Relaxed crystal structures

CsRbSiO3 (C2/m), relaxed in PBE0:
{"group": "C2/m", "cell": {"a": 11.742, "b": 6.297, "c": 8.162, "beta": 125.93}, "sites": [["Cs", "4i", 0.0639, 0, 0.3395], ["Rb", "4i", 0.3187, 0, 0.2094], ["Si", "4i", 0.3883, 0, 0.8293], ["O", "4g", 0, 0.3108, 0], ["O", "4i", 0.2405, 0, 0.7965], ["O", "4i", 0.3876, 0, 0.6333]]}

Cs2MgHfO4 (I-4), relaxed in PBE0:
{"group": "I-4", "cell": {"a": 6.112, "c": 8.74}, "sites": [["Hf", "2a", 0, 0, 0], ["Mg", "2c", 0, 0.5, 0.25], ["Cs", "2b", 0, 0, 0.5], ["Cs", "2d", 0, 0.5, 0.75], ["O", "8g", 0.0911, 0.2476, 0.1256]]}

Cs3TaO4 (P63mc), relaxed in PBE0:
{"group": "P6_3mc", "cell": {"a": 8.729, "c": 6.787}, "sites": [["Cs", "6c", 0.1728, 0.8272, 0], ["Ta", "2b", "1/3", "2/3", 0.4863], ["O", "2b", "1/3", "2/3", 0.2129], ["O", "6c", 0.2168, 0.7832, 0.5727]]}

Cs3TaO4 (P-43m), relaxed in PBE0:
{"group": "P-43m", "cell": {"a": 6.052}, "sites": [["Ta", "1a", 0, 0, 0], ["Cs", "3c", 0, 0.5, 0.5], ["O", "4e", 0.1773, 0.1773, 0.1773]]}

Cs2LiTaO4 (Pm-3n), relaxed in PBE0:
{"group": "Pm-3n", "cell": {"a": 10.841}, "sites": [["Cs", "12f", 0.303, 0, 0], ["Li", "6c", 0.25, 0, 0.5], ["Ta", "6d", 0.25, 0.5, 0], ["O", "24k", 0, 0.3535, 0.3643]]}

Cs2RbTaO4 (R-3), relaxed in PBE0:
{"group": "R-3", "cell": {"a": 24.387, "c": 7.25}, "sites": [["Ta", "18f", 0.2224, 0.1733, 0.2191], ["Cs", "18f", 0.123, 0.1169, 0.716], ["Rb", "18f", 0.3747, 0.304, 1.0307], ["Cs", "18f", 0.2902, 0.1116, 0.8717], ["O", "18f", 0.2528, 0.119, 0.2661], ["O", "18f", 0.137, 0.1332, 0.2778], ["O", "18f", 0.2359, 0.1952, -0.0297], ["O", "18f", 0.27, 0.2473, 0.353]]}

Cs2Rb3KTa2O8 (R3), relaxed in PBE0:
{"group": "R3", "cell": {"a": 24.042, "c": 6.959}, "sites": [["Ta", "9b", 0.2264, 0.1761, 0.2191], ["Ta", "9b", 0.7752, 0.8286, 0.8403], ["Cs", "9b", 0.1245, 0.1164, 0.7554], ["Cs", "9b", 0.88, 0.8864, 0.2985], ["K", "9b", 0.3754, 0.3041, 0.0411], ["Rb", "9b", 0.6233, 0.6955, 1.019], ["Rb", "9b", 0.2965, 0.1107, 0.9043], ["Rb", "9b", 0.7031, 0.8909, 0.16], ["O", "9b", 0.2534, 0.1199, 0.2956], ["O", "9b", 0.746, 0.8828, 0.7619], ["O", "9b", 0.1383, 0.1367, 0.2474], ["O", "9b", 0.863, 0.8676, 0.8021], ["O", "9b", 0.2488, 0.1969, 0.9621], ["O", "9b", 0.7563, 0.8108, 0.0998], ["O", "9b", 0.2704, 0.2521, 0.3581], ["O", "9b", 0.7298, 0.7505, 0.7124]]}

Cs2Rb3KTa2O8 (R3), relaxed in PBE0:
{"group": "R3", "cell": {"a": 23.796, "c": 7.162}, "sites": [["Ta", "9b", 0.2199, 0.1735, 0.2191], ["Ta", "9b", 0.7822, 0.8308, 0.7632], ["Rb", "9b", 0.1245, 0.1184, 0.6952], ["Rb", "9b", 0.8793, 0.8838, 0.2792], ["K", "9b", 0.375, 0.3047, 0.0306], ["Rb", "9b", 0.6246, 0.6948, 0.9521], ["Cs", "9b", 0.289, 0.1134, 0.8619], ["Cs", "9b", 0.7105, 0.8874, 0.1232], ["O", "9b", 0.2517, 0.1183, 0.2623], ["O", "9b", 0.749, 0.8851, 0.7213], ["O", "9b", 0.1324, 0.1308, 0.2799], ["O", "9b", 0.8685, 0.8723, 0.6906], ["O", "9b", 0.2343, 0.1978, 0.9683], ["O", "9b", 0.7724, 0.8096, 0.0158], ["O", "9b", 0.2681, 0.2482, 0.3601], ["O", "9b", 0.7314, 0.7539, 0.6338]]}

Cs2Rb3NaTa2O8 (R3), relaxed in PBE0:
{"group": "R3", "cell": {"a": 23.916, "c": 6.903}, "sites": [["Ta", "9b", 0.2291, 0.1753, 0.2191], ["Ta", "9b", 0.7799, 0.837, 0.6673], ["Rb", "9b", 0.1192, 0.1134, 0.6152], ["Rb", "9b", 0.8786, 0.8783, 0.1818], ["Na", "9b", 0.3868, 0.3076, 0.024], ["Rb", "9b", 0.6279, 0.6967, 0.8584], ["Cs", "9b", 0.274, 0.119, 0.7755], ["Cs", "9b", 0.7255, 0.8899, 0.0956], ["O", "9b", 0.2498, 0.1115, 0.1888], ["O", "9b", 0.7583, 0.9009, 0.6788], ["O", "9b", 0.1397, 0.1354, 0.2006], ["O", "9b", 0.8663, 0.8747, 0.5959], ["O", "9b", 0.269, 0.2364, 1.0226], ["O", "9b", 0.7686, 0.8024, -0.0855], ["O", "9b", 0.2544, 0.2087, 0.4667], ["O", "9b", 0.7248, 0.7728, 0.4979]]}

Cs2Rb3KTa2O8 (R3), relaxed in r2SCAN:
{"group": "R3", "cell": {"a": 23.814, "c": 6.958}, "sites": [["Ta", "9b", 0.2226, 0.1744, 0.2191], ["Ta", "9b", 0.7752, 0.8278, 0.7902], ["Cs", "9b", 0.1268, 0.1184, 0.715], ["Rb", "9b", 0.8783, 0.8829, 0.2885], ["K", "9b", 0.3722, 0.3034, 0.0466], ["Rb", "9b", 0.6249, 0.6947, 0.9855], ["Rb", "9b", 0.2855, 0.1041, 0.901], ["Cs", "9b", 0.7046, 0.8839, 0.1799], ["O", "9b", 0.2476, 0.1151, 0.2868], ["O", "9b", 0.7407, 0.8806, 0.7391], ["O", "9b", 0.1336, 0.136, 0.2551], ["O", "9b", 0.8609, 0.8674, 0.7089], ["O", "9b", 0.2447, 0.1968, 0.962], ["O", "9b", 0.7683, 0.8095, 0.0524], ["O", "9b", 0.2697, 0.2496, 0.3644], ["O", "9b", 0.7236, 0.7483, 0.6705]]}

Cs2Rb3KTa2O8 (R3), relaxed in PBE0:
{"group": "R3", "cell": {"a": 23.894, "c": 7.069}, "sites": [["Ta", "9b", 0.2261, 0.1761, 0.2191], ["Ta", "9b", 0.7807, 0.8301, 0.7879], ["Rb", "9b", 0.1287, 0.121, 0.7168], ["Cs", "9b", 0.8822, 0.8867, 0.2884], ["K", "9b", 0.3749, 0.3051, 0.0373], ["Rb", "9b", 0.6261, 0.6958, 0.9779], ["Rb", "9b", 0.2911, 0.1091, 0.8986], ["Cs", "9b", 0.7087, 0.8862, 0.1606], ["O", "9b", 0.255, 0.1198, 0.2785], ["O", "9b", 0.7489, 0.8849, 0.7387], ["O", "9b", 0.1393, 0.1375, 0.2799], ["O", "9b", 0.8679, 0.8709, 0.7283], ["O", "9b", 0.241, 0.1948, 0.9616], ["O", "9b", 0.7674, 0.8071, 0.0421], ["O", "9b", 0.275, 0.2525, 0.3529], ["O", "9b", 0.7314, 0.7535, 0.6557]]}

Cs2Rb3KTa2O8 (P1), relaxed in PBE0:
{"group": "P1", "cell": {"a": 6.625, "b": 6.644, "c": 8.502, "alpha": 89.67, "beta": 86.6, "gamma": 89.97}, "sites": [["Cs", "1a", 0, 0, 0], ["Cs", "1a", 0.4898, 0.0304, 0.2975], ["Rb", "1a", 0.0578, 0.5615, 0.7075], ["Rb", "1a", 0.5458, 0.4668, 0.9857], ["Rb", "1a", 0.5629, 0.5339, 0.4987], ["K", "1a", 0.9866, 0.0606, 0.4966], ["Ta", "1a", 0.015, 0.5083, 0.2403], ["Ta", "1a", 0.5287, 0.9854, 0.7606], ["O", "1a", 0.1256, 0.5418, 0.0369], ["O", "1a", 0.2, 0.4059, 0.3765], ["O", "1a", 0.3101, 0.915, 0.6449], ["O", "1a", 0.4433, 0.0487, 0.9647], ["O", "1a", 0.6683, 0.2057, 0.6744], ["O", "1a", 0.7057, 0.7695, 0.7603], ["O", "1a", 0.8042, 0.3255, 0.2399], ["O", "1a", 0.9077, 0.7509, 0.3133]]}
